Relaxed point defects in ScInTe3 (Cmc21)

Each is one defect in a periodic cell, named by the atoms that it adds and removes. Nearby atoms may have rearranged, and its site needn't be the most stable one. Unless it was free, the lattice is the bulk crystal's, which may come from another functional.

Ge in place of one In atom (GeIn9Sc10Te30, charge -1), relaxed in HSE06:
50
Lattice="8.5618 0 -7.0651 6.4213 10.9147 0 6.4213 -10.9147 7.0651" pbc="T T T"
Te 10.697 2.235 -5.672
Te 8.518 -1.313 -5.314
Te 12.839 5.849 -5.066
Sc 14.977 7.258 -3.555
Sc 10.655 7.19 -3.512
In 10.684 2.647 -2.962
In 14.958 2.616 -2.969
In 6.395 2.654 -2.976
Te 14.999 -2.123 -2.338
Te 6.401 -2.286 -2.187
Te 10.705 -2.27 -2.222
Te 8.557 8.663 -2.205
Te 4.244 1.344 -1.752
Te 8.541 1.33 -1.743
Te 12.822 1.315 -1.726
Te 17.126 1.35 -1.739
Te 14.99 5.059 -1.556
Te 12.867 -5.779 -1.507
Te 6.385 5.049 -1.488
Te 10.728 5.044 -1.475
Sc 10.717 -7.203 0.021
Sc 4.245 3.677 0.028
Sc 8.559 3.677 0.036
Sc 12.873 3.676 0.029
Sc 14.979 -7.183 0.091
Ge 15.025 -3.078 0.352
In 6.47 -2.562 0.543
In 10.802 -2.642 0.49
In 19.212 -2.64 0.519
In 8.551 8.329 0.507
Te 12.816 -8.669 1.377
Te 6.411 2.266 1.383
Te 10.722 2.295 1.417
Te 14.999 2.288 1.405
Te 13.118 -1.539 1.59
Te 16.91 -1.533 1.651
Te 4.276 -1.259 1.699
Te 8.684 -1.269 1.69
Te 6.443 -5.021 1.968
Te 10.658 -5.043 1.994
Te 8.585 5.902 1.971
Te 14.985 -5.28 2.292
Sc 12.886 -3.721 3.515
Sc 4.365 -3.568 3.493
Sc 8.524 -3.559 3.516
In 8.523 -8.215 4.115
In 10.701 2.694 4.129
Te 10.756 -2.278 4.868
Te 12.832 1.369 5.362
Te 8.532 -5.789 5.563

Ge in place of one In atom (GeIn9Sc10Te30, atomic moments summing to 0.6 μB), relaxed in HSE06:
50
Lattice="8.5618 0 -7.0651 6.4213 10.9147 0 6.4213 -10.9147 7.0651" pbc="T T T"
In 12.838 8.278 -6.542
Te 10.698 2.264 -5.686
Te 8.537 -1.293 -5.293
Te 12.84 5.858 -5.082
Sc 10.693 7.231 -3.518
Sc 14.979 7.26 -3.546
In 6.406 2.605 -2.974
In 10.682 2.6 -2.97
In 14.967 2.631 -2.977
Te 6.41 -2.264 -2.18
Te 10.706 -2.27 -2.177
Te 14.988 -2.266 -2.164
Te 8.571 8.645 -2.164
Te 4.257 1.306 -1.753
Te 17.115 1.319 -1.751
Te 8.545 1.295 -1.735
Te 12.839 1.308 -1.745
Te 14.981 5.068 -1.551
Te 12.851 -5.842 -1.535
Te 6.426 5.043 -1.546
Te 10.696 5.041 -1.547
Sc 14.981 -7.251 0.007
Sc 10.702 -7.235 0
Sc 4.278 3.663 0.002
Sc 8.567 3.663 0.014
Sc 12.851 3.678 0
Ge 15.01 -2.725 0.508
In 6.451 -2.579 0.548
In 10.747 -2.637 0.533
In 8.577 8.339 0.556
Te 12.834 -8.646 1.375
Te 6.422 2.266 1.377
Te 10.717 2.268 1.38
Te 14.987 2.276 1.375
Te 13.011 -1.397 1.678
Te 17.009 -1.399 1.701
Te 4.309 -1.279 1.793
Te 8.625 -1.292 1.775
Te 10.694 -5.055 1.994
Te 6.42 -5.035 1.97
Te 14.989 -5.029 1.978
Te 8.561 5.883 1.974
Sc 4.298 -3.655 3.523
Sc 8.551 -3.651 3.526
Sc 12.869 -3.685 3.538
In 8.543 -8.273 4.087
In 10.686 2.64 4.091
Te 10.73 -2.271 4.875
Te 12.83 1.317 5.31
Te 8.554 -5.845 5.532

Hf in place of one Sc atom (HfIn20Sc19Te60, charge +1), relaxed in r2SCAN+rVV10:
100
Lattice="0 0 14.1302 -10.7022 -10.9147 0 10.7022 -10.9147 0" pbc="T T T"
Sc -2.14 -7.265 0.003
Sc 2.127 -7.266 0.002
In -4.286 -13.511 0.568
In -0.001 -13.495 0.562
In 4.286 -13.51 0.569
In -2.139 -2.605 0.568
In 2.141 -2.606 0.567
Te -2.116 -19.53 1.385
Te 2.1 -19.529 1.384
Te -4.295 -8.663 1.383
Te -0.007 -8.664 1.382
Te 4.282 -8.665 1.383
Te -6.425 -12.177 1.795
Te -2.144 -12.185 1.8
Te 2.14 -12.185 1.799
Te 6.424 -12.177 1.795
Te 0.001 -1.263 1.791
Te -4.289 -15.974 1.992
Te -0.003 -15.995 1.957
Te 4.283 -15.973 1.993
Te -2.143 -5.06 1.994
Te 2.138 -5.061 1.993
Sc -6.434 -14.558 3.538
Sc -2.162 -14.564 3.536
Sc 2.155 -14.563 3.537
Sc 6.429 -14.557 3.539
Sc -0.002 -3.646 3.536
In -2.147 -19.225 4.141
In 2.126 -19.228 4.14
In -4.283 -8.304 4.107
In -0.011 -8.31 4.105
In 4.262 -8.306 4.107
Te -4.283 -13.162 4.913
Te -0.003 -13.183 4.901
Te 4.278 -13.162 4.914
Te -2.14 -2.242 4.916
Te 2.135 -2.242 4.916
Te -0.01 -20.584 5.334
Te -6.43 -9.658 5.319
Te -2.151 -9.655 5.327
Te 2.13 -9.656 5.327
Te 6.411 -9.657 5.32
Te -2.144 -16.763 5.531
Te 2.134 -16.764 5.53
Te -4.285 -5.847 5.529
Te -0.006 -5.849 5.525
Te 4.276 -5.848 5.528
Sc -0.005 -18.177 7.07
Sc -6.413 -7.265 7.067
Sc -2.142 -7.266 7.067
Sc 2.131 -7.266 7.065
Sc 6.403 -7.265 7.068
In -4.278 -13.521 7.636
In 0 -13.523 7.628
In 4.278 -13.52 7.637
In -2.143 -2.603 7.637
In 2.144 -2.604 7.636
Te -2.143 -19.588 8.442
Te 2.133 -19.587 8.441
Te -4.287 -8.67 8.443
Te -0.005 -8.663 8.447
Te 4.276 -8.67 8.443
Te -2.138 -12.174 8.848
Te 2.135 -12.174 8.849
Te -6.416 -12.175 8.854
Te 6.415 -12.176 8.854
Te 0.001 -1.262 8.854
Te -4.277 -15.981 9.067
Te -0.002 -15.98 9.063
Te 4.271 -15.981 9.066
Te -2.143 -5.06 9.061
Te 2.137 -5.061 9.061
Sc -6.428 -14.553 10.589
Sc 6.423 -14.552 10.592
Sc -2.142 -14.543 10.58
Sc 2.135 -14.542 10.581
Sc -0.002 -3.641 10.598
In -2.19 -19.241 11.156
In 2.165 -19.229 11.154
In -4.282 -8.312 11.164
In -0.013 -8.308 11.168
In 4.257 -8.316 11.164
Te -4.28 -13.168 11.976
Te -0.005 -13.162 11.974
Te 4.272 -13.166 11.977
Te -2.144 -2.236 11.978
Te 2.14 -2.237 11.977
Te -0.008 -20.534 12.423
Te -2.151 -9.652 12.396
Te 2.127 -9.654 12.397
Te 6.401 -9.655 12.412
Te -6.426 -9.648 12.41
Te -2.107 -16.775 12.605
Te 2.092 -16.771 12.609
Te -4.29 -5.848 12.585
Te -0.006 -5.847 12.59
Te 4.276 -5.849 12.582
Hf -0.01 -18.186 14.129
Sc -6.394 -7.247 14.128
Sc 6.378 -7.248 14.125

Hf in place of one Sc atom (HfIn20Sc19Te60, charge -1), relaxed in r2SCAN+rVV10:
100
Lattice="0 0 14.1302 -10.7022 -10.9147 0 10.7022 -10.9147 0" pbc="T T T"
In -4.276 -13.514 0.54
In 0.006 -13.517 0.544
In 4.287 -13.514 0.542
In -2.135 -2.599 0.534
In 2.147 -2.598 0.533
Te -2.097 -19.585 1.27
Te 2.095 -19.585 1.269
Te -4.3 -8.658 1.325
Te 4.302 -8.661 1.316
Te 0.001 -8.643 1.346
Te -6.417 -12.174 1.764
Te -2.132 -12.183 1.771
Te 2.142 -12.183 1.773
Te 6.427 -12.174 1.764
Te 0.005 -1.259 1.757
Te -4.28 -15.972 1.964
Te 0.001 -15.993 1.96
Te 4.28 -15.973 1.967
Te -2.141 -5.058 1.963
Te 2.141 -5.058 1.961
Sc -6.423 -14.563 3.503
Sc -2.153 -14.572 3.516
Sc 2.155 -14.572 3.52
Sc 6.426 -14.562 3.505
Sc 0.001 -3.644 3.498
In -2.146 -19.192 4.036
In 2.143 -19.191 4.033
In 4.268 -8.303 4.046
In -4.276 -8.301 4.055
In -0.006 -8.31 4.072
Te -4.286 -13.16 4.892
Te 0 -13.171 4.886
Te 4.289 -13.16 4.893
Te -2.137 -2.242 4.878
Te 2.139 -2.243 4.877
Te 0 -20.532 5.259
Te -2.142 -9.65 5.294
Te -6.417 -9.63 5.271
Te 2.133 -9.648 5.289
Te 6.411 -9.63 5.265
Te -2.145 -16.737 5.508
Te 2.146 -16.737 5.511
Te -4.275 -5.843 5.493
Te -0.001 -5.847 5.49
Te 4.276 -5.844 5.488
Sc 0.002 -18.173 6.997
Sc -6.436 -7.264 7.014
Sc -2.148 -7.263 7.03
Sc 2.151 -7.263 7.027
Sc 6.438 -7.265 7.009
In -4.269 -13.532 7.614
In 0.004 -13.544 7.609
In 4.28 -13.53 7.616
In -2.137 -2.595 7.606
In 2.149 -2.595 7.604
Te -2.131 -19.621 8.289
Te 2.136 -19.616 8.305
Te -4.284 -8.663 8.395
Te 4.287 -8.664 8.39
Te 0.002 -8.646 8.412
Te -6.406 -12.177 8.825
Te -2.128 -12.19 8.832
Te 2.135 -12.19 8.833
Te 6.417 -12.178 8.829
Te 0.006 -1.256 8.825
Te -4.276 -15.99 9.044
Te -0.001 -15.994 9.043
Te 4.277 -15.989 9.046
Te -2.14 -5.059 9.028
Te 2.141 -5.058 9.026
Sc -6.422 -14.559 10.563
Sc -2.136 -14.573 10.573
Sc 2.136 -14.574 10.574
Sc 6.423 -14.56 10.566
Sc 0.002 -3.64 10.563
In 2.165 -19.155 11.031
In -2.182 -19.141 11.012
In -4.284 -8.299 11.12
In -0.007 -8.31 11.137
In 4.272 -8.298 11.116
Te -4.281 -13.159 11.946
Te 4.281 -13.16 11.948
Te -2.137 -2.236 11.94
Te 2.139 -2.234 11.939
Te 0 -13.16 11.954
Te -0.013 -20.42 12.322
Te -6.439 -9.604 12.347
Te 6.431 -9.598 12.342
Te -2.149 -9.646 12.358
Te 2.137 -9.645 12.352
Te -2.102 -16.739 12.61
Te 2.101 -16.743 12.606
Te -4.288 -5.839 12.561
Te -0.002 -5.848 12.557
Te 4.284 -5.837 12.557
Hf -0.004 -18.168 14.097
Sc -6.437 -7.252 14.084
Sc -2.153 -7.262 14.094
Sc 2.152 -7.263 14.092
Sc 6.434 -7.249 14.08

Hf in place of one Sc atom (HfIn20Sc19Te60, atomic moments summing to 0.6 μB), relaxed in r2SCAN+rVV10:
100
Lattice="0 0 14.1302 -10.7022 -10.9147 0 10.7022 -10.9147 0" pbc="T T T"
Hf -0.005 -18.177 0.001
In -4.279 -13.516 0.558
In 0.001 -13.508 0.56
In 4.283 -13.519 0.56
In -2.138 -2.605 0.558
In 2.142 -2.603 0.556
Te -2.108 -19.569 1.338
Te 2.097 -19.568 1.339
Te -4.302 -8.657 1.363
Te -0.004 -8.653 1.369
Te 4.293 -8.657 1.36
Te -6.42 -12.18 1.784
Te -2.14 -12.186 1.796
Te 2.141 -12.19 1.798
Te 6.422 -12.181 1.785
Te 0.002 -1.264 1.783
Te -4.281 -15.976 1.98
Te -0.002 -15.988 1.977
Te 4.28 -15.979 1.985
Te -2.142 -5.062 1.983
Te 2.141 -5.06 1.98
Sc -6.425 -14.563 3.527
Sc -2.16 -14.568 3.542
Sc 2.158 -14.57 3.547
Sc 6.425 -14.563 3.53
Sc 0 -3.647 3.526
In -2.151 -19.205 4.097
In 2.137 -19.205 4.098
In -4.284 -8.312 4.091
In -0.009 -8.316 4.095
In 4.264 -8.311 4.087
Te -4.29 -13.157 4.912
Te -0.002 -13.172 4.903
Te 4.288 -13.157 4.913
Te -2.14 -2.242 4.906
Te 2.139 -2.243 4.904
Te -0.007 -20.547 5.311
Te -6.425 -9.651 5.307
Te -2.147 -9.658 5.319
Te 2.131 -9.658 5.318
Te 6.406 -9.649 5.302
Te -2.15 -16.745 5.532
Te 2.141 -16.746 5.536
Te -4.284 -5.851 5.516
Te -0.005 -5.854 5.514
Te 4.276 -5.85 5.512
Sc -0.005 -18.163 7.039
Sc -6.434 -7.269 7.043
Sc 6.424 -7.267 7.04
Sc -2.149 -7.269 7.053
Sc 2.14 -7.268 7.05
In -4.273 -13.528 7.633
In 0 -13.537 7.626
In 4.276 -13.53 7.634
In -2.142 -2.6 7.628
In 2.145 -2.599 7.627
Te -2.138 -19.599 8.37
Te 2.127 -19.598 8.375
Te -4.291 -8.661 8.43
Te -0.004 -8.656 8.434
Te 4.282 -8.661 8.427
Te -6.413 -12.178 8.846
Te -2.133 -12.181 8.845
Te 2.133 -12.182 8.843
Te 6.413 -12.18 8.848
Te 0.001 -1.259 8.847
Te -2.14 -5.061 9.049
Te 2.14 -5.059 9.046
Te -4.278 -15.986 9.059
Te -0.001 -15.986 9.064
Te 4.277 -15.987 9.062
Sc -6.423 -14.557 10.582
Sc -2.14 -14.558 10.581
Sc 2.136 -14.557 10.582
Sc 6.423 -14.559 10.585
Sc 0 -3.641 10.587
In -2.178 -19.212 11.094
In 2.159 -19.206 11.098
In -4.287 -8.312 11.153
In -0.011 -8.315 11.158
In 4.266 -8.312 11.151
Te -4.279 -13.163 11.966
Te -0.004 -13.161 11.969
Te 4.276 -13.164 11.967
Te -2.14 -2.237 11.967
Te 2.139 -2.236 11.965
Te -0.007 -20.486 12.379
Te -2.151 -9.655 12.383
Te 2.131 -9.655 12.381
Te -6.435 -9.637 12.384
Te 6.414 -9.636 12.385
Te -2.103 -16.77 12.597
Te 2.095 -16.766 12.6
Te -0.004 -5.852 12.577
Te -4.294 -5.848 12.578
Te 4.285 -5.848 12.575
Sc -6.428 -7.259 14.106
Sc -2.15 -7.268 14.116
Sc 2.141 -7.268 14.114
Sc 6.416 -7.256 14.104

Hf in place of one Sc atom (HfIn10Sc9Te30, charge -1), relaxed in HSE06:
50
Lattice="8.5618 0 -7.0651 6.4213 10.9147 0 6.4213 -10.9147 7.0651" pbc="T T T"
In 12.852 8.271 -6.454
Te 10.644 2.253 -5.747
Te 8.582 -1.323 -5.237
Te 12.828 5.842 -5.02
Sc 12.853 -3.691 -3.467
Sc 10.715 7.224 -3.454
Sc 14.989 7.229 -3.473
In 14.976 2.643 -2.998
In 6.402 2.667 -2.99
In 10.687 2.684 -2.99
Te 6.434 -2.271 -2.099
Te 10.714 -2.286 -2.096
Te 14.992 -2.277 -2.1
Te 8.564 8.627 -2.1
Te 12.836 1.339 -1.776
Te 8.548 1.357 -1.751
Te 17.14 1.358 -1.764
Te 4.26 1.353 -1.738
Te 12.878 -5.836 -1.455
Te 6.402 5.085 -1.459
Te 10.706 5.096 -1.461
Te 14.993 5.075 -1.503
Sc 10.707 -7.265 -0.01
Hf 14.975 -7.254 0.027
Sc 4.272 3.646 0.018
Sc 12.844 3.642 -0.008
Sc 8.566 3.654 0.008
In 10.712 -2.655 0.615
In 6.431 -2.65 0.611
In 14.996 -2.623 0.614
In 8.577 8.257 0.611
Te 10.697 2.209 1.245
Te 12.886 -8.657 1.313
Te 6.412 2.246 1.343
Te 14.996 2.223 1.274
Te 4.292 -1.328 1.837
Te 8.575 -1.331 1.838
Te 12.85 -1.329 1.845
Te 17.142 -1.319 1.845
Te 6.416 -5.087 2.043
Te 14.982 -5.079 2.033
Te 10.698 -5.09 2.05
Te 8.563 5.831 2.057
Sc 8.557 -3.695 3.594
Sc 12.836 -3.701 3.608
In 8.569 -8.24 4.011
In 10.674 2.698 3.98
Te 10.701 -2.284 4.963
Te 12.826 1.445 5.322
Te 8.525 -5.844 5.607

As in place of one In atom (AsIn9Sc10Te30, charge +2), relaxed in r2SCAN+rVV10:
50
Lattice="8.5618 0 -7.0651 6.4213 10.9147 0 6.4213 -10.9147 7.0651" pbc="T T T"
In 12.921 8.29 -6.562
Te 10.698 2.249 -5.674
Te 8.552 -1.224 -5.261
Te 12.828 5.875 -5.104
Sc 12.779 -3.714 -3.521
Sc 10.73 7.242 -3.459
Sc 14.974 7.267 -3.536
In 10.687 2.53 -2.947
In 6.406 2.557 -2.948
In 14.96 2.642 -2.948
Te 6.411 -2.2 -2.187
Te 10.696 -2.233 -2.148
Te 14.945 -2.237 -2.104
Te 8.592 8.634 -2.088
Te 4.238 1.262 -1.753
Te 8.543 1.226 -1.711
Te 12.855 1.258 -1.719
Te 17.105 1.284 -1.736
Te 6.446 5.038 -1.55
Te 10.676 5.023 -1.575
Te 12.865 -5.846 -1.516
Te 14.984 5.098 -1.528
Sc 10.698 -7.256 0.002
Sc 14.987 -7.33 -0.034
Sc 4.285 3.626 0.013
Sc 8.575 3.61 0.02
Sc 12.858 3.666 0.002
As 15.013 -2.668 0.537
In 6.436 -2.545 0.547
In 10.698 -2.659 0.556
In 8.612 8.363 0.649
Te 12.839 -8.672 1.394
Te 6.423 2.246 1.404
Te 10.743 2.233 1.402
Te 14.989 2.276 1.396
Te 13.044 -1.339 1.646
Te 17.001 -1.345 1.646
Te 8.6 -1.244 1.809
Te 14.978 -4.977 1.926
Te 4.368 -1.219 1.912
Te 10.73 -5.067 2.02
Te 6.395 -5.014 1.952
Te 8.535 5.855 1.981
Sc 8.574 -3.69 3.517
Sc 12.846 -3.664 3.635
In 8.53 -8.274 4.107
In 10.694 2.597 4.116
Te 10.687 -2.188 4.858
Te 12.844 1.229 5.292
Te 8.544 -5.816 5.551

As in place of one In atom (AsIn9Sc10Te30), loosely relaxed in r2SCAN+rVV10:
50
Lattice="8.5618 0 -7.0651 6.4213 10.9147 0 6.4213 -10.9147 7.0651" pbc="T T T"
In 12.843 8.254 -6.558
Te 10.684 2.222 -5.635
Te 8.497 -1.255 -5.29
Te 12.823 5.846 -5.054
Sc 10.632 7.19 -3.48
Sc 14.959 7.277 -3.536
In 6.39 2.635 -2.939
In 10.669 2.629 -2.921
In 14.95 2.628 -2.929
Te 14.992 -2.048 -2.251
Te 6.369 -2.245 -2.188
Te 10.683 -2.215 -2.193
Te 8.553 8.702 -2.166
Te 4.231 1.298 -1.743
Te 8.529 1.28 -1.715
Te 12.82 1.292 -1.699
Te 17.123 1.317 -1.732
Te 12.859 -5.749 -1.467
Te 6.386 5.057 -1.459
Te 10.715 5.059 -1.461
Te 14.979 5.091 -1.527
Sc 10.701 -7.231 0.03
Sc 4.24 3.642 0.049
Sc 14.96 -7.235 0.106
Sc 8.561 3.643 0.058
Sc 12.866 3.671 0.05
As 15.009 -2.981 0.329
In 10.736 -2.687 0.505
In 6.458 -2.525 0.553
In 8.55 8.365 0.557
Te 12.789 -8.705 1.41
Te 6.409 2.25 1.425
Te 14.985 2.278 1.439
Te 13.12 -1.518 1.527
Te 10.73 2.274 1.458
Te 16.888 -1.503 1.557
Te 8.672 -1.224 1.737
Te 4.288 -1.205 1.755
Te 10.669 -5.07 2.032
Te 6.427 -4.992 1.99
Te 8.564 5.906 1.985
Te 14.974 -5.278 2.282
Sc 4.311 -3.57 3.52
Sc 8.544 -3.57 3.542
Sc 12.892 -3.73 3.567
In 8.515 -8.217 4.15
In 10.691 2.712 4.164
Te 10.759 -2.225 4.859
Te 12.817 1.327 5.356
Te 8.515 -5.773 5.602

As in place of one In atom (AsIn9Sc10Te30, charge +1, atomic moments summing to 0.6 μB), relaxed in r2SCAN+rVV10:
50
Lattice="8.5618 0 -7.0651 6.4213 10.9147 0 6.4213 -10.9147 7.0651" pbc="T T T"
In 12.865 8.285 -6.537
Te 10.684 2.245 -5.657
Te 8.52 -1.231 -5.265
Te 12.82 5.865 -5.076
Sc 12.819 -3.645 -3.535
Sc 10.689 7.237 -3.464
Sc 14.964 7.276 -3.532
In 6.394 2.585 -2.943
In 10.67 2.566 -2.933
In 14.951 2.636 -2.944
Te 6.397 -2.219 -2.17
Te 10.689 -2.225 -2.158
Te 14.97 -2.162 -2.172
Te 8.565 8.671 -2.119
Te 8.529 1.244 -1.709
Te 4.231 1.274 -1.75
Te 12.835 1.273 -1.714
Te 17.106 1.296 -1.737
Te 12.855 -5.804 -1.501
Te 6.414 5.047 -1.52
Te 10.689 5.039 -1.532
Te 14.974 5.094 -1.529
Sc 14.969 -7.288 0.019
Sc 10.693 -7.244 0.009
Sc 4.26 3.637 0.021
Sc 8.563 3.634 0.031
Sc 12.852 3.672 0.021
As 15.004 -2.789 0.5
In 10.718 -2.655 0.545
In 6.44 -2.54 0.565
In 8.571 8.371 0.611
Te 12.812 -8.681 1.4
Te 6.411 2.256 1.407
Te 10.726 2.257 1.421
Te 14.983 2.278 1.411
Te 13.061 -1.387 1.632
Te 16.951 -1.382 1.649
Te 4.317 -1.211 1.836
Te 8.624 -1.231 1.786
Te 10.7 -5.063 2.02
Te 6.409 -5.013 1.975
Te 8.543 5.882 1.984
Te 14.972 -5.104 2.084
Sc 8.558 -3.636 3.527
Sc 12.852 -3.677 3.606
In 8.52 -8.25 4.122
In 10.684 2.647 4.133
Te 10.708 -2.206 4.881
Te 12.825 1.272 5.314
Te 8.528 -5.8 5.571

As in place of one In atom (AsIn9Sc10Te30, charge +2), loosely relaxed in HSE06:
50
Lattice="8.5618 0 -7.0651 6.4213 10.9147 0 6.4213 -10.9147 7.0651" pbc="T T T"
In 12.93 8.278 -6.57
Te 10.69 2.281 -5.68
Te 8.555 -1.262 -5.253
Te 12.823 5.891 -5.098
Sc 12.778 -3.743 -3.51
Sc 14.976 7.251 -3.523
Sc 10.736 7.224 -3.438
In 10.686 2.543 -2.957
In 6.406 2.561 -2.956
In 14.958 2.648 -2.962
Te 6.417 -2.208 -2.191
Te 10.704 -2.243 -2.153
Te 14.949 -2.269 -2.08
Te 8.594 8.618 -2.097
Te 4.236 1.305 -1.745
Te 8.546 1.266 -1.711
Te 12.852 1.298 -1.721
Te 17.104 1.328 -1.733
Te 10.672 5.015 -1.563
Te 12.86 -5.86 -1.509
Te 6.451 5.022 -1.544
Te 14.98 5.085 -1.524
Sc 14.985 -7.317 -0.045
Sc 10.693 -7.24 0.009
Sc 4.282 3.648 0.018
Sc 8.575 3.626 0.029
Sc 12.855 3.679 0.005
In 10.692 -2.672 0.543
As 15.013 -2.667 0.523
In 6.431 -2.552 0.539
In 8.612 8.352 0.639
Te 12.845 -8.636 1.387
Te 6.417 2.271 1.395
Te 10.74 2.255 1.39
Te 14.986 2.291 1.385
Te 16.987 -1.4 1.642
Te 13.058 -1.398 1.655
Te 8.597 -1.297 1.831
Te 14.979 -4.926 1.876
Te 4.367 -1.275 1.933
Te 10.739 -5.055 2.026
Te 6.399 -4.999 1.961
Te 8.535 5.868 1.987
Sc 8.582 -3.719 3.527
Sc 12.844 -3.687 3.653
In 8.533 -8.267 4.091
In 10.69 2.607 4.099
Te 10.69 -2.203 4.854
Te 12.841 1.269 5.289
Te 8.545 -5.831 5.555

As in place of one In atom (AsIn9Sc10Te30, charge +1, atomic moments summing to 0.6 μB), relaxed in HSE06:
50
Lattice="8.5618 0 -7.0651 6.4213 10.9147 0 6.4213 -10.9147 7.0651" pbc="T T T"
In 12.863 8.282 -6.546
Te 10.683 2.266 -5.665
Te 8.52 -1.271 -5.259
Te 12.814 5.885 -5.075
Sc 12.823 -3.667 -3.527
Sc 10.69 7.218 -3.452
Sc 14.968 7.258 -3.524
In 6.39 2.592 -2.954
In 14.947 2.645 -2.956
In 10.676 2.581 -2.946
Te 6.401 -2.239 -2.172
Te 10.697 -2.246 -2.164
Te 14.97 -2.188 -2.162
Te 8.567 8.646 -2.123
Te 4.228 1.319 -1.733
Te 8.534 1.293 -1.711
Te 12.835 1.309 -1.713
Te 17.102 1.343 -1.732
Te 12.856 -5.816 -1.496
Te 6.416 5.034 -1.516
Te 10.681 5.032 -1.523
Te 14.976 5.084 -1.526
Sc 14.97 -7.271 0.02
Sc 10.691 -7.224 0.018
Sc 4.257 3.662 0.03
Sc 8.56 3.651 0.041
Sc 12.85 3.687 0.022
As 15.003 -2.806 0.488
In 10.723 -2.66 0.536
In 6.436 -2.549 0.558
In 8.571 8.358 0.604
Te 12.817 -8.652 1.392
Te 6.404 2.277 1.4
Te 10.723 2.279 1.409
Te 14.98 2.299 1.401
Te 13.081 -1.44 1.638
Te 16.93 -1.436 1.647
Te 4.314 -1.254 1.847
Te 8.624 -1.279 1.798
Te 6.411 -5.003 1.98
Te 10.702 -5.046 2.026
Te 8.546 5.891 1.993
Te 14.974 -5.077 2.07
Sc 8.558 -3.657 3.538
Sc 12.856 -3.699 3.614
In 8.522 -8.243 4.11
In 10.683 2.657 4.118
Te 10.712 -2.232 4.873
Te 12.825 1.316 5.32
Te 8.527 -5.813 5.571

As in place of one In atom (AsIn9Sc10Te30), relaxed in HSE06:
50
Lattice="8.5618 0 -7.0651 6.4213 10.9147 0 6.4213 -10.9147 7.0651" pbc="T T T"
In 12.829 8.254 -6.563
Te 10.688 2.236 -5.646
Te 8.5 -1.296 -5.29
Te 12.817 5.864 -5.057
Sc 10.631 7.171 -3.477
Sc 14.963 7.256 -3.533
In 6.387 2.645 -2.952
In 10.671 2.641 -2.935
In 14.946 2.634 -2.942
Te 6.376 -2.273 -2.188
Te 10.688 -2.242 -2.193
Te 14.988 -2.06 -2.235
Te 8.555 8.68 -2.172
Te 4.229 1.344 -1.731
Te 8.53 1.325 -1.716
Te 12.817 1.329 -1.695
Te 17.12 1.362 -1.723
Te 12.86 -5.764 -1.466
Te 6.383 5.046 -1.459
Te 10.714 5.049 -1.454
Te 14.979 5.081 -1.523
Sc 10.698 -7.211 0.039
Sc 14.964 -7.211 0.116
Sc 4.239 3.665 0.054
Sc 8.556 3.665 0.061
Sc 12.863 3.69 0.056
As 15.005 -3.009 0.308
In 10.759 -2.686 0.503
In 6.447 -2.534 0.546
In 8.553 8.354 0.548
Te 12.795 -8.676 1.401
Te 6.404 2.272 1.414
Te 10.722 2.3 1.445
Te 14.987 2.298 1.428
Te 13.159 -1.555 1.531
Te 16.85 -1.552 1.555
Te 8.671 -1.278 1.736
Te 4.281 -1.243 1.769
Te 6.43 -4.982 1.993
Te 10.663 -5.05 2.036
Te 8.572 5.915 1.992
Te 14.976 -5.273 2.295
Sc 4.317 -3.589 3.532
Sc 12.899 -3.749 3.566
Sc 8.537 -3.587 3.558
In 8.515 -8.208 4.137
In 10.695 2.714 4.152
Te 10.761 -2.256 4.858
Te 12.822 1.371 5.373
Te 8.514 -5.782 5.602

Ta in place of one Sc atom (In10Sc9TaTe30, atomic moments summing to 1.4 μB), relaxed in r2SCAN+rVV10:
50
Lattice="8.5618 0 -7.0651 6.4213 10.9147 0 6.4213 -10.9147 7.0651" pbc="T T T"
In 12.846 8.292 -6.489
Te 10.619 2.277 -5.697
Te 8.584 -1.271 -5.297
Te 12.831 5.837 -5.065
Sc 12.86 -3.661 -3.507
Sc 10.71 7.261 -3.526
Sc 14.99 7.273 -3.533
In 6.407 2.636 -2.958
In 10.685 2.648 -2.956
In 14.975 2.615 -2.985
Te 6.431 -2.259 -2.136
Te 10.716 -2.276 -2.124
Te 14.992 -2.258 -2.125
Te 8.558 8.639 -2.141
Te 4.25 1.289 -1.772
Te 8.546 1.275 -1.76
Te 12.835 1.263 -1.788
Te 17.15 1.291 -1.8
Te 14.993 5.071 -1.552
Te 12.919 -5.852 -1.491
Te 6.402 5.083 -1.514
Te 10.706 5.09 -1.513
Sc 10.721 -7.259 -0.053
Sc 4.265 3.648 -0.018
Sc 8.561 3.643 -0.007
Sc 12.851 3.626 -0.024
Ta 14.978 -7.255 0.078
In 6.434 -2.63 0.581
In 10.709 -2.63 0.595
In 14.997 -2.583 0.6
In 8.584 8.271 0.578
Te 10.699 2.212 1.322
Te 15.023 2.22 1.323
Te 12.912 -8.628 1.36
Te 6.402 2.237 1.367
Te 4.29 -1.279 1.795
Te 8.57 -1.287 1.809
Te 12.842 -1.257 1.806
Te 17.154 -1.246 1.808
Te 6.417 -5.09 1.996
Te 10.696 -5.099 2.006
Te 14.983 -5.079 1.969
Te 8.566 5.825 2.025
Sc 12.834 -3.659 3.536
Sc 8.551 -3.677 3.559
In 8.561 -8.252 4.032
In 10.7 2.672 4.027
Te 10.697 -2.268 4.924
Te 12.841 1.416 5.342
Te 8.493 -5.862 5.58
